Relaxed point defects in GeSn2N4 (Fd-3m)

Each is one defect in a periodic cell, named by the atoms that it adds and removes. Nearby atoms may have rearranged, and its site needn't be the most stable one. Unless it was free, the lattice is the bulk crystal's, which may come from another functional.

N in place of one Ge atom (Ge11N49Sn24, charge -3), loosely relaxed in r2SCAN+rVV10:
84
Lattice="-8.7443 -4.3722 4.3722 -4.3722 4.3722 8.7443 -4.3722 8.7443 -4.3722" pbc="T T T"
Sn -2.198 4.383 -2.162
N -6.62 6.528 -2.144
Sn -4.437 6.575 -2.106
Sn -6.539 8.688 -2.133
N -10.737 4.177 -0.244
N -4.344 2.162 0.026
Sn -2.163 2.199 -0.004
Sn -8.748 4.346 -0.037
N -6.591 4.373 0.025
N -8.745 6.527 0.028
Sn -6.605 6.548 0.019
N -6.628 8.706 0.028
N -4.438 6.494 0.089
Ge -7.646 1.092 1.06
Ge -7.674 9.841 1.113
N -12.794 5.023 1.524
N -11.684 4.879 1.658
N -8.767 0.046 2.153
N -4.342 0.006 2.168
N -2.193 2.121 2.182
N -11.003 2.184 2.175
N -6.527 2.197 2.197
Sn -4.366 2.162 2.205
N -4.413 4.316 2.249
N -8.725 4.38 2.162
Sn -6.584 4.354 2.193
N -6.602 6.526 2.188
Sn -8.761 6.577 2.212
Sn -10.906 8.787 2.209
N -8.73 8.795 2.241
N -10.749 6.8 2.372
Ge -5.487 -1.107 3.296
Ge -9.869 3.303 3.251
Ge -5.485 7.658 3.284
N -8.9 -1.991 4.193
Sn -13.188 4.298 4.348
N -13.113 6.481 4.346
N -10.962 0.021 4.386
Sn -8.752 0.007 4.359
N -6.57 0.04 4.389
N -8.741 2.175 4.387
Sn -6.57 2.181 4.367
N -4.409 2.21 4.355
N -6.553 4.344 4.355
N -10.999 4.38 4.375
Sn -4.394 4.366 4.395
Sn -10.93 6.584 4.367
N -8.742 6.575 4.402
N -10.911 8.783 4.391
Sn -8.763 8.76 4.396
N -6.589 8.774 4.404
N -8.737 10.952 4.452
Ge -12.048 1.061 5.514
Ge -7.661 5.479 5.469
Ge -12.039 9.822 5.454
N -8.733 0.036 6.547
N -6.586 2.195 6.542
N -13.113 4.372 6.514
Sn -10.943 4.364 6.542
N -4.361 4.392 6.533
N -15.286 6.536 6.518
Sn -13.139 6.545 6.531
N -10.955 6.527 6.524
N -13.106 8.701 6.501
N -10.924 2.205 6.594
Sn -8.758 2.181 6.556
N -8.776 4.344 6.578
N -6.581 6.574 6.553
N -8.743 8.787 6.563
Ge -9.821 -1.106 7.627
Ge -5.448 3.303 7.675
Ge -9.842 7.645 7.651
N -10.96 0.019 8.737
N -8.772 2.212 8.711
N -10.891 4.347 8.705
Sn -8.733 4.362 8.744
N -13.087 6.529 8.693
Sn -15.296 6.552 8.719
N -13.107 2.17 8.764
Sn -10.932 2.192 8.75
N -6.564 4.384 8.805
Sn -10.911 -0.023 10.888
Sn -13.127 2.213 10.936
N -10.948 2.174 10.891

N in place of one Ge atom (Ge11N49Sn24, charge +2, atomic moments summing to 0.7 μB), loosely relaxed in r2SCAN+rVV10:
84
Lattice="-8.7443 -4.3722 4.3722 -4.3722 4.3722 8.7443 -4.3722 8.7443 -4.3722" pbc="T T T"
Sn -4.399 6.415 -2.17
N -6.504 6.618 -2.14
N -10.743 4.187 -0.186
N -6.506 8.715 -0.052
N -4.417 2.151 0.024
Sn -2.331 2.205 -0.016
Sn -8.708 4.358 0.008
N -6.569 4.394 0.023
N -8.723 6.536 0.004
Sn -6.582 6.553 0.021
N -4.403 6.595 -0.044
Ge -7.627 1.08 1.097
N -12.849 5.513 1.055
Ge -7.632 9.863 1.101
N -12.934 4.671 1.868
N -2.206 2.127 2.132
N -8.785 -0.058 2.246
N -4.426 0.006 2.179
Sn -2.343 -0.029 2.219
N -10.998 2.175 2.167
N -6.55 2.203 2.227
Sn -4.418 2.181 2.191
N -8.724 4.385 2.166
Sn -6.58 4.373 2.208
N -4.393 4.351 2.193
N -6.582 6.535 2.161
Sn -8.757 6.566 2.194
Sn -10.913 8.73 2.194
N -8.703 8.777 2.183
N -10.77 6.71 2.327
Ge -5.523 -1.129 3.317
Ge -9.867 3.317 3.256
Ge -5.478 7.641 3.273
N -10.903 -0.04 4.344
N -4.379 2.201 4.34
Sn -10.919 6.564 4.346
Sn -8.743 8.717 4.347
N -6.636 0.01 4.391
Sn -8.774 0.13 4.369
N -8.736 2.22 4.396
Sn -6.551 2.189 4.397
N -6.516 4.342 4.367
N -11.004 4.384 4.374
Sn -4.362 4.351 4.362
N -13.113 6.498 4.37
N -8.709 6.554 4.405
N -6.573 8.742 4.402
N -10.91 8.757 4.391
N -8.721 10.924 4.436
Sn -13.137 4.358 4.496
N -8.605 -2.399 4.591
Ge -12.015 1.094 5.492
Ge -7.641 5.443 5.473
Ge -12.008 9.84 5.457
N -8.743 0.005 6.508
N -10.953 6.525 6.522
N -8.723 8.705 6.548
Sn -6.562 8.736 6.542
N -10.903 2.21 6.574
Sn -8.724 2.187 6.579
N -6.571 2.159 6.553
N -8.754 4.344 6.595
N -13.096 4.386 6.578
Sn -10.915 4.378 6.552
N -4.348 4.405 6.557
N -15.244 6.568 6.556
Sn -13.092 6.576 6.563
N -6.5 6.576 6.629
N -13.099 8.732 6.556
Ge -9.829 -1.114 7.633
Ge -9.877 7.636 7.643
Ge -5.458 3.28 7.67
N -10.946 0.011 8.741
N -13.102 2.151 8.73
Sn -10.929 2.173 8.729
N -8.767 2.207 8.742
N -10.918 4.33 8.722
Sn -15.289 6.51 8.731
N -13.101 6.531 8.737
Sn -8.778 4.355 8.753
N -6.572 4.414 8.805
Sn -13.135 2.18 10.826
Sn -10.91 -0.015 10.882
N -11.006 2.151 10.921

N in place of one Ge atom (Ge11N49Sn24, charge -2, atomic moments summing to 0.7 μB), loosely relaxed in r2SCAN+rVV10:
84
Lattice="-8.7443 -4.3722 4.3722 -4.3722 4.3722 8.7443 -4.3722 8.7443 -4.3722" pbc="T T T"
N -6.592 6.521 -2.192
Sn -4.384 6.58 -2.177
Sn -6.565 8.726 -2.181
N -10.754 4.221 -0.185
N -4.348 2.164 0.026
Sn -2.176 2.205 -0.012
Sn -8.74 4.356 -0.04
N -6.58 4.388 0.022
N -4.42 6.544 0.03
Sn -6.568 6.555 -0.032
N -6.604 8.71 0.016
N -8.742 6.54 0.06
Ge -7.643 1.086 1.054
Ge -7.675 9.812 1.086
N -11.5 5.696 1.615
N -8.754 0.029 2.141
Sn -10.926 0.006 2.189
N -4.359 0.011 2.158
N -10.954 2.169 2.161
N -6.532 2.199 2.19
Sn -4.365 2.175 2.197
N -2.222 2.169 2.175
N -4.409 4.335 2.232
N -8.724 4.413 2.163
Sn -6.555 4.352 2.173
N -6.539 6.532 2.174
N -10.915 6.597 2.201
Sn -8.633 6.571 2.221
N -8.801 8.703 2.223
N -13.3 4.222 2.361
Ge -5.483 -1.108 3.283
Ge -9.864 3.301 3.252
Ge -5.451 7.66 3.294
N -8.914 -2.011 4.201
Sn -8.778 0 4.338
Sn -6.576 2.186 4.349
N -6.554 4.348 4.337
N -8.767 6.59 4.349
N -10.892 8.703 4.314
N -10.974 0.029 4.362
N -6.582 0.02 4.394
N -8.739 2.17 4.376
N -4.422 2.195 4.357
Sn -13.155 4.356 4.376
N -10.952 4.413 4.392
Sn -4.385 4.362 4.385
N -13.056 6.54 4.374
Sn -8.74 8.779 4.376
N -6.584 8.775 4.381
N -8.732 10.917 4.384
Sn -10.895 6.571 4.483
Ge -12.029 9.812 5.441
Ge -12.062 1.086 5.473
Ge -7.656 5.46 5.459
N -8.722 0.02 6.534
Sn -8.766 2.185 6.539
N -6.587 2.201 6.528
N -13.093 4.388 6.535
N -4.361 4.395 6.522
N -15.308 6.52 6.523
Sn -13.147 6.555 6.548
N -6.594 6.578 6.522
Sn -15.296 8.727 6.55
N -13.099 8.711 6.511
N -8.734 8.776 6.531
Sn -6.562 0.08 6.553
N -10.925 2.198 6.583
N -8.778 4.348 6.561
Sn -10.942 4.352 6.561
N -10.941 6.531 6.577
Ge -9.832 -1.108 7.632
Ge -5.45 3.318 7.666
Ge -9.822 7.66 7.664
N -8.759 2.195 8.694
N -10.884 4.335 8.707
Sn -8.731 4.361 8.73
N -13.085 6.544 8.696
Sn -15.292 6.579 8.732
N -10.957 0.011 8.756
N -13.09 2.164 8.768
Sn -10.918 2.175 8.751
N -6.594 4.395 8.755
Sn -13.127 2.205 10.94
N -10.94 2.169 10.894

N in place of one Sn atom (Ge12N49Sn23, charge +1), loosely relaxed in r2SCAN+rVV10:
84
Lattice="-8.7443 -4.3722 4.3722 -4.3722 4.3722 8.7443 -4.3722 8.7443 -4.3722" pbc="T T T"
Sn -4.38 6.592 -2.353
N -6.515 6.624 -2.156
N -4.392 6.513 -0.124
N -6.517 8.717 -0.051
N -4.366 2.167 0.014
Sn -2.176 2.225 0.003
N -10.928 4.311 -0.039
N -6.618 4.366 0.019
N -8.71 6.524 0.006
Sn -6.553 6.532 -0.032
Sn -8.817 4.351 0.07
Ge -12 5.463 1.049
Ge -7.647 9.851 1.025
Ge -7.67 1.096 1.076
N -10.98 2.126 2.079
N -8.694 8.793 2.1
N -8.731 -0.017 2.214
N -4.33 0.048 2.171
Sn -2.157 0.062 2.186
N -6.551 2.232 2.193
Sn -4.381 2.216 2.18
N -2.203 2.22 2.158
N -13.106 4.39 2.204
Sn -6.579 4.394 2.198
N -4.404 4.375 2.186
N -8.743 4.483 2.242
N -6.559 6.532 2.168
N -10.841 6.636 2.166
Sn -8.662 6.746 2.154
Sn -10.741 8.837 2.175
Ge -9.842 3.235 3.241
Ge -5.443 -1.072 3.283
Ge -5.422 7.656 3.296
Sn -11.034 6.432 4.216
N -8.748 -2.155 4.348
N -10.919 -0.009 4.274
N -4.405 2.256 4.318
N -6.494 8.698 4.345
N -8.789 10.974 4.333
Sn -8.713 -0.005 4.377
N -6.56 0.039 4.387
N -8.722 2.158 4.384
Sn -6.563 2.204 4.353
Sn -13.127 4.308 4.364
N -10.934 4.344 4.37
N -6.565 4.406 4.379
Sn -4.354 4.397 4.358
N -13.105 6.542 4.378
N -8.907 6.957 4.633
N -10.555 8.589 4.629
N -9.364 8.143 5.15
Ge -12.023 1.078 5.418
Ge -7.57 5.452 5.606
Ge -12.025 9.898 5.598
N -8.899 8.61 6.338
N -6.574 2.202 6.547
Sn -10.929 4.337 6.544
N -13.074 4.363 6.497
N -4.338 4.429 6.511
N -10.985 6.479 6.497
N -15.262 6.598 6.489
N -8.607 0.02 6.589
N -10.884 2.184 6.558
Sn -8.72 2.171 6.557
N -8.757 4.359 6.589
Sn -13.122 6.54 6.557
N -6.499 6.6 6.61
N -13.105 8.718 6.592
Ge -9.817 -1.061 7.645
Ge -5.435 3.336 7.663
Ge -9.978 7.522 7.736
Sn -15.464 6.391 8.58
Sn -10.904 2.178 8.736
N -8.705 2.18 8.738
N -10.892 4.347 8.71
N -13.172 6.575 8.717
N -10.926 0.033 8.754
N -13.054 2.159 8.763
Sn -8.733 4.365 8.766
N -6.59 4.443 8.767
Sn -15.252 4.362 10.783
Sn -10.914 0.01 10.925
Sn -13.062 2.205 10.931
N -10.907 2.178 10.904

N in place of one Sn atom (Ge12N49Sn23, charge -1), loosely relaxed in r2SCAN+rVV10:
84
Lattice="-8.7443 -4.3722 4.3722 -4.3722 4.3722 8.7443 -4.3722 8.7443 -4.3722" pbc="T T T"
Sn -4.356 6.667 -2.302
N -6.528 6.629 -2.147
N -4.402 6.536 -0.111
N -4.389 2.181 -0.015
Sn -2.201 2.212 -0.025
N -10.959 4.331 -0.007
N -6.65 4.371 0.031
Sn -6.565 6.538 -0.014
N -6.511 8.731 -0.046
Sn -8.849 4.367 0.096
N -8.715 6.535 0.063
Ge -7.661 9.835 1.037
Ge -7.705 1.08 1.07
Ge -11.993 5.508 1.095
N -10.987 2.102 2.08
N -6.504 6.507 2.143
N -8.701 8.787 2.104
N -8.793 -0.026 2.202
N -4.35 0.033 2.169
Sn -2.184 0.056 2.189
N -6.561 2.184 2.185
Sn -4.392 2.202 2.162
N -2.205 2.212 2.153
N -13.129 4.426 2.214
N -8.748 4.403 2.208
Sn -6.596 4.353 2.193
N -4.41 4.352 2.174
N -10.834 6.631 2.233
Sn -10.756 8.803 2.241
Sn -8.597 6.73 2.327
Ge -9.85 3.224 3.241
Ge -5.451 -1.089 3.323
Ge -5.418 7.643 3.279
N -8.77 -2.155 4.348
N -10.957 -0.019 4.255
N -4.396 2.225 4.309
Sn -4.36 4.366 4.347
Sn -10.83 6.438 4.344
N -6.488 8.69 4.319
Sn -8.744 -0.006 4.363
N -6.584 0.016 4.412
N -8.73 2.143 4.389
Sn -6.555 2.162 4.359
N -10.968 4.307 4.376
N -6.521 4.314 4.352
Sn -13.12 4.366 4.365
N -8.755 6.451 4.401
N -13.017 6.569 4.393
N -8.779 11.037 4.37
N -10.699 8.746 4.638
N -9.381 8.732 5.003
Ge -12.044 1.07 5.413
Ge -7.669 5.401 5.455
Ge -12.066 9.884 5.612
N -9.02 8.727 6.325
Sn -6.623 8.674 6.376
Sn -10.943 4.306 6.548
N -13.08 4.375 6.501
N -4.361 4.421 6.508
N -10.98 6.477 6.52
N -15.269 6.599 6.493
N -8.637 0.01 6.577
N -10.909 2.15 6.568
Sn -8.732 2.153 6.566
N -6.58 2.186 6.555
N -8.781 4.302 6.602
N -6.565 6.547 6.568
Sn -13.113 6.567 6.557
N -13.155 8.734 6.64
Sn -15.318 8.752 6.587
Ge -9.796 -1.08 7.661
Ge -5.463 3.335 7.657
Ge -9.992 7.592 7.686
Sn -15.454 6.375 8.585
N -10.923 4.329 8.714
N -13.189 6.57 8.707
N -10.93 0.01 8.772
N -13.063 2.135 8.759
Sn -10.915 2.16 8.754
N -8.738 2.18 8.753
Sn -8.761 4.366 8.751
N -6.612 4.434 8.77
Sn -13.114 2.2 10.919
N -10.939 2.177 10.923

N in place of one Sn atom (Ge12N49Sn23, charge -3), loosely relaxed in r2SCAN+rVV10:
84
Lattice="-8.7443 -4.3722 4.3722 -4.3722 4.3722 8.7443 -4.3722 8.7443 -4.3722" pbc="T T T"
Sn -6.523 8.739 -2.2
Sn -4.403 6.411 -2.127
N -6.556 6.6 -2.109
N -6.463 8.75 -0.057
Sn -2.193 2.191 0.009
N -11.006 4.265 -0.006
N -6.648 4.39 0.05
Sn -6.583 6.575 0.03
N -4.393 6.607 0.016
N -4.366 2.124 0.062
Sn -8.836 4.36 0.075
N -8.745 6.498 0.058
Ge -7.642 9.836 1.005
Ge -7.718 1.069 1.083
Ge -12.004 5.473 1.122
N -8.746 8.722 1.875
N -11.007 2.087 2.116
Sn -10.807 8.763 2.142
N -8.826 -0.042 2.195
N -4.342 0.004 2.198
N -6.56 2.179 2.182
Sn -4.37 2.172 2.192
N -2.184 2.168 2.184
N -13.113 4.311 2.169
N -4.399 4.336 2.177
N -8.746 4.407 2.193
Sn -6.586 4.351 2.179
N -6.515 6.515 2.164
N -10.841 6.617 2.264
Sn -8.618 6.707 2.353
Ge -9.869 3.262 3.243
Ge -5.451 -1.107 3.324
Ge -5.414 7.664 3.27
N -10.909 -0.038 4.33
Sn -8.783 0.013 4.344
N -6.624 0.016 4.35
Sn -6.575 2.172 4.339
N -4.398 2.24 4.313
N -6.517 4.319 4.337
Sn -13.053 4.409 4.324
Sn -4.361 4.378 4.342
N -6.481 8.683 4.331
N -9.374 9.305 4.293
N -8.76 -2.167 4.364
N -8.748 2.17 4.378
N -10.93 4.411 4.375
N -8.698 6.483 4.418
N -12.995 6.601 4.398
N -10.76 8.954 4.371
N -8.993 10.608 4.435
Sn -10.751 6.677 4.461
Ge -12.028 1.07 5.431
Ge -7.667 5.399 5.455
Ge -12.06 9.877 5.546
Sn -6.726 8.584 6.395
N -8.671 0.012 6.545
N -6.607 2.167 6.49
N -13.07 4.406 6.499
Sn -10.928 4.352 6.533
N -4.341 4.425 6.489
N -15.293 6.576 6.543
N -10.911 2.179 6.572
Sn -8.743 2.152 6.568
N -8.774 4.307 6.612
N -10.955 6.531 6.585
N -6.529 6.482 6.595
Sn -13.109 6.563 6.571
Sn -15.321 8.732 6.572
N -13.175 8.721 6.628
N -8.756 8.723 6.796
Ge -5.503 3.293 7.616
Ge -9.786 -1.083 7.653
Ge -9.858 7.655 7.737
N -13.07 2.146 8.749
N -8.786 2.216 8.747
N -10.941 4.339 8.722
Sn -15.423 6.361 8.674
N -13.196 6.569 8.728
N -10.929 0.009 8.757
Sn -10.931 2.173 8.75
Sn -8.775 4.366 8.772
N -6.62 4.409 8.773
Sn -13.107 2.192 10.931
N -10.937 2.161 10.927

N in place of one Sn atom (Ge12N49Sn23, charge +2, atomic moments summing to 0.7 μB), loosely relaxed in r2SCAN+rVV10:
84
Lattice="-8.7443 -4.3722 4.3722 -4.3722 4.3722 8.7443 -4.3722 8.7443 -4.3722" pbc="T T T"
Sn -4.389 6.564 -2.338
N -6.516 6.621 -2.153
N -4.396 6.51 -0.121
N -4.366 2.168 0.011
Sn -2.176 2.225 0.001
N -10.928 4.314 -0.037
N -6.619 4.369 0.021
Sn -6.553 6.536 -0.021
N -8.712 6.551 0.039
N -6.52 8.722 -0.049
Sn -8.812 4.358 0.07
Ge -12.003 5.466 1.046
Ge -7.611 9.891 1.014
Ge -7.664 1.091 1.078
N -10.99 2.118 2.074
N -8.679 8.819 2.131
N -8.736 -0.016 2.21
N -4.33 0.045 2.168
Sn -2.161 0.057 2.18
N -6.548 2.226 2.196
Sn -4.379 2.212 2.178
N -2.203 2.213 2.155
N -13.109 4.366 2.182
Sn -6.575 4.386 2.197
N -4.405 4.372 2.187
N -8.742 4.475 2.242
N -6.565 6.534 2.176
N -10.838 6.637 2.176
Sn -8.663 6.716 2.198
Sn -10.779 8.823 2.188
Ge -9.844 3.231 3.243
Ge -5.444 -1.069 3.282
Ge -5.411 7.651 3.282
Sn -11.038 6.431 4.228
N -8.746 -2.153 4.348
N -10.924 -0.009 4.271
N -4.401 2.253 4.323
N -6.503 8.707 4.323
N -8.78 10.978 4.305
Sn -8.718 -0.004 4.373
N -6.546 0.038 4.405
N -8.724 2.155 4.381
Sn -6.566 2.203 4.352
Sn -13.124 4.304 4.358
N -10.936 4.342 4.366
N -6.562 4.4 4.378
Sn -4.353 4.401 4.354
N -13.109 6.537 4.376
N -8.897 6.95 4.625
N -10.541 8.593 4.622
N -9.354 8.139 5.14
Ge -12.022 1.075 5.421
Ge -7.568 5.446 5.604
Ge -12.039 9.909 5.6
N -8.89 8.605 6.328
N -6.575 2.188 6.547
Sn -10.931 4.335 6.543
N -13.076 4.365 6.491
N -4.338 4.429 6.509
N -10.984 6.481 6.494
N -15.255 6.607 6.503
N -8.619 0.019 6.586
N -10.887 2.183 6.558
Sn -8.729 2.17 6.552
N -8.758 4.356 6.584
Sn -13.116 6.544 6.557
N -6.5 6.598 6.606
N -13.107 8.727 6.598
Ge -9.823 -1.064 7.645
Ge -5.46 3.35 7.633
Ge -9.981 7.52 7.739
Sn -15.423 6.415 8.6
Sn -10.907 2.18 8.735
N -8.708 2.183 8.735
N -10.894 4.348 8.707
N -13.165 6.577 8.721
N -10.926 0.032 8.756
N -13.057 2.163 8.762
Sn -8.737 4.368 8.762
N -6.59 4.44 8.759
Sn -15.259 4.353 10.786
Sn -10.912 0.017 10.923
Sn -13.064 2.208 10.929
N -10.908 2.182 10.906

N in place of one Sn atom (Ge12N49Sn23, charge -2, atomic moments summing to 0.8 μB), loosely relaxed in r2SCAN+rVV10:
84
Lattice="-8.7443 -4.3722 4.3722 -4.3722 4.3722 8.7443 -4.3722 8.7443 -4.3722" pbc="T T T"
Sn -4.384 6.622 -2.315
N -6.546 6.636 -2.152
N -4.404 6.541 -0.101
N -4.382 2.169 0.004
Sn -2.202 2.209 -0.021
N -10.943 4.346 -0.008
N -6.639 4.369 0.03
Sn -6.562 6.538 -0.016
N -6.507 8.73 -0.045
Sn -8.835 4.366 0.081
N -8.712 6.535 0.064
Ge -7.656 9.829 1.041
Ge -7.712 1.079 1.068
Ge -11.989 5.502 1.104
N -10.996 2.104 2.082
N -6.506 6.505 2.142
N -8.7 8.778 2.098
N -8.805 -0.023 2.203
N -4.353 0.03 2.176
Sn -2.18 0.05 2.189
N -6.561 2.178 2.188
Sn -4.388 2.196 2.166
N -2.202 2.21 2.158
Sn -6.598 4.348 2.19
N -4.408 4.348 2.177
N -13.128 4.414 2.214
N -8.745 4.387 2.188
N -10.836 6.63 2.242
Sn -8.605 6.717 2.331
Sn -10.754 8.811 2.277
Ge -9.858 3.232 3.235
Ge -5.45 -1.091 3.331
Ge -5.423 7.649 3.274
N -10.961 -0.021 4.259
N -4.392 2.222 4.313
N -6.508 4.302 4.348
Sn -4.356 4.367 4.348
N -6.48 8.7 4.318
N -8.769 -2.157 4.352
Sn -8.747 -0.005 4.366
N -6.585 0.013 4.423
N -8.733 2.147 4.387
Sn -6.555 2.156 4.364
N -10.969 4.32 4.374
Sn -13.107 4.366 4.353
N -8.744 6.364 4.377
Sn -10.811 6.484 4.374
N -13.026 6.564 4.395
N -8.759 11.113 4.362
N -10.729 8.723 4.629
N -9.377 8.739 4.994
Ge -12.049 1.075 5.413
Ge -7.667 5.383 5.45
Ge -12.055 9.876 5.572
N -9.01 8.755 6.346
Sn -6.66 8.667 6.372
Sn -10.944 4.313 6.542
N -13.082 4.376 6.497
N -4.358 4.432 6.499
N -10.975 6.471 6.536
N -15.269 6.601 6.496
N -8.64 0.011 6.579
N -10.911 2.152 6.566
Sn -8.732 2.153 6.564
N -6.58 2.195 6.551
N -8.78 4.298 6.609
N -6.561 6.538 6.57
Sn -13.11 6.567 6.553
N -13.156 8.737 6.629
Sn -15.317 8.757 6.588
Ge -9.793 -1.085 7.667
Ge -5.459 3.351 7.657
Ge -9.955 7.602 7.673
Sn -15.457 6.388 8.595
N -8.759 2.193 8.744
N -10.93 4.331 8.715
N -13.191 6.57 8.703
N -10.93 0.013 8.771
N -13.068 2.14 8.754
Sn -10.922 2.164 8.752
Sn -8.765 4.367 8.756
N -6.618 4.436 8.77
Sn -13.117 2.206 10.917
N -10.942 2.183 10.924

Ge in place of one N atom (Ge13N47Sn24, charge +1), loosely relaxed in r2SCAN+rVV10:
84
Lattice="-8.7443 -4.3722 4.3722 -4.3722 4.3722 8.7443 -4.3722 8.7443 -4.3722" pbc="T T T"
Sn -4.368 6.552 -2.164
N -6.596 6.563 -2.123
N -10.969 4.211 -0.155
N -4.37 2.172 0.013
Sn -2.224 2.205 -0.023
Sn -8.808 4.388 0.045
N -6.618 4.43 -0.003
Sn -6.53 6.564 0.013
N -4.383 6.601 -0.016
N -6.553 8.695 -0.041
N -9.089 6.564 0.204
Ge -12.284 5.183 0.822
Ge -7.646 1.098 1.075
Ge -7.626 9.845 1.076
Ge -10.694 6.542 1.648
N -4.367 0.008 2.145
N -2.195 2.14 2.147
N -10.949 2.19 2.132
Sn -6.496 4.316 2.118
Sn -10.904 0.024 2.189
N -8.76 -0.013 2.186
Sn -2.227 -0.034 2.168
N -6.51 2.206 2.159
Sn -4.35 2.166 2.194
N -13.221 4.289 2.179
N -4.363 4.335 2.183
N -8.649 4.382 2.187
N -6.419 6.523 2.162
N -8.652 8.767 2.262
Sn -8.407 6.585 2.509
Ge -5.559 -1.028 3.221
Ge -9.824 3.285 3.261
Ge -5.376 7.696 3.29
N -8.855 -2.201 4.259
N -10.905 -0.007 4.345
N -6.613 0.132 4.271
Sn -6.595 2.236 4.318
N -4.397 2.201 4.342
Sn -13.107 4.402 4.347
N -6.529 4.381 4.321
Sn -4.366 4.366 4.347
N -13.026 6.557 4.32
Sn -8.733 -0.012 4.367
N -8.74 2.175 4.38
N -10.94 4.425 4.36
Sn -10.843 6.591 4.409
N -6.56 8.744 4.39
N -10.903 8.76 4.374
Sn -8.758 8.813 4.431
N -8.735 10.943 4.4
N -8.685 6.62 4.54
Ge -12.008 1.102 5.455
Ge -7.597 5.441 5.538
Ge -12.052 9.847 5.48
N -8.736 0.04 6.514
Sn -8.771 2.178 6.539
N -6.589 2.223 6.502
N -13.072 4.433 6.514
Sn -10.922 4.384 6.543
N -4.357 4.389 6.508
N -15.234 6.562 6.508
Sn -13.073 6.598 6.544
N -10.928 6.56 6.535
Sn -6.475 0.153 6.567
N -10.924 2.23 6.565
N -8.761 4.337 6.58
N -6.529 6.592 6.583
N -13.143 8.752 6.602
N -8.71 8.794 6.569
Ge -9.824 -1.081 7.598
Ge -5.473 3.296 7.627
Ge -9.832 7.671 7.651
N -10.943 0.019 8.721
N -13.076 2.166 8.743
Sn -10.926 2.188 8.731
N -8.767 2.203 8.711
N -10.914 4.354 8.704
Sn -8.754 4.37 8.729
N -6.588 4.391 8.75
Sn -15.286 6.494 8.676
N -13.124 6.591 8.71
Sn -10.927 -0.028 10.86
Sn -13.134 2.192 10.886
N -10.977 2.157 10.885

Ge in place of one N atom (Ge13N47Sn24, charge +3), loosely relaxed in r2SCAN+rVV10:
84
Lattice="-8.7443 -4.3722 4.3722 -4.3722 4.3722 8.7443 -4.3722 8.7443 -4.3722" pbc="T T T"
Sn -4.365 6.563 -2.156
N -6.592 6.579 -2.093
N -10.968 4.213 -0.131
N -4.395 2.158 0.035
Sn -2.261 2.192 -0.026
Sn -8.796 4.36 0.038
N -6.624 4.407 0.044
Sn -6.492 6.542 0.033
N -4.368 6.602 -0.006
N -6.554 8.69 -0.018
N -8.997 6.54 0.124
Ge -12.298 5.191 0.81
Ge -7.653 1.072 1.096
Ge -7.623 9.848 1.084
Ge -10.706 6.791 1.199
N -4.361 0.022 2.133
Sn -10.889 0.037 2.231
N -8.738 -0.035 2.235
Sn -2.214 -0.013 2.192
N -2.206 2.149 2.164
N -10.941 2.19 2.154
Sn -4.368 2.183 2.196
N -13.193 4.314 2.194
Sn -6.55 4.321 2.175
N -4.402 4.338 2.195
N -8.753 4.496 2.188
N -6.453 6.531 2.18
N -6.549 2.16 2.253
N -8.697 8.79 2.285
Sn -8.453 6.661 2.436
Sn -10.834 9.032 2.454
Ge -5.476 -1.1 3.111
Ge -9.84 3.294 3.272
Ge -5.383 7.685 3.301
N -8.906 -2.221 4.248
N -6.553 4.363 4.341
Sn -4.376 4.362 4.35
N -10.94 4.453 4.347
N -13.028 6.552 4.347
N -10.899 -0.02 4.386
Sn -8.744 -0.047 4.402
N -8.715 2.135 4.394
Sn -6.582 2.227 4.391
N -4.436 2.167 4.356
Sn -13.109 4.398 4.369
Sn -10.884 6.603 4.445
N -6.545 8.741 4.42
N -8.738 10.925 4.415
N -6.572 -0.252 4.491
N -8.743 6.616 4.471
N -10.878 8.758 4.497
Sn -8.704 8.771 4.509
Ge -12.024 1.088 5.469
Ge -7.629 5.444 5.522
Ge -12.069 9.866 5.539
Sn -8.796 2.188 6.54
N -6.601 2.279 6.539
N -13.074 4.421 6.531
N -4.354 4.385 6.512
N -15.24 6.553 6.526
N -8.616 -0.019 6.551
N -10.92 2.214 6.562
N -8.78 4.339 6.575
Sn -10.932 4.388 6.565
Sn -13.083 6.582 6.571
N -10.936 6.557 6.557
N -6.564 6.59 6.571
N -13.153 8.74 6.617
N -8.697 8.792 6.621
Ge -9.826 -1.11 7.628
Ge -5.454 3.331 7.666
Ge -9.843 7.665 7.68
N -10.951 -0.003 8.718
N -13.081 2.154 8.747
Sn -10.933 2.171 8.726
N -8.766 2.187 8.717
N -10.917 4.34 8.723
Sn -8.755 4.359 8.725
Sn -15.289 6.494 8.695
N -13.124 6.576 8.74
N -6.594 4.386 8.775
Sn -10.933 -0.047 10.865
N -10.975 2.13 10.871
Sn -13.157 2.178 10.878
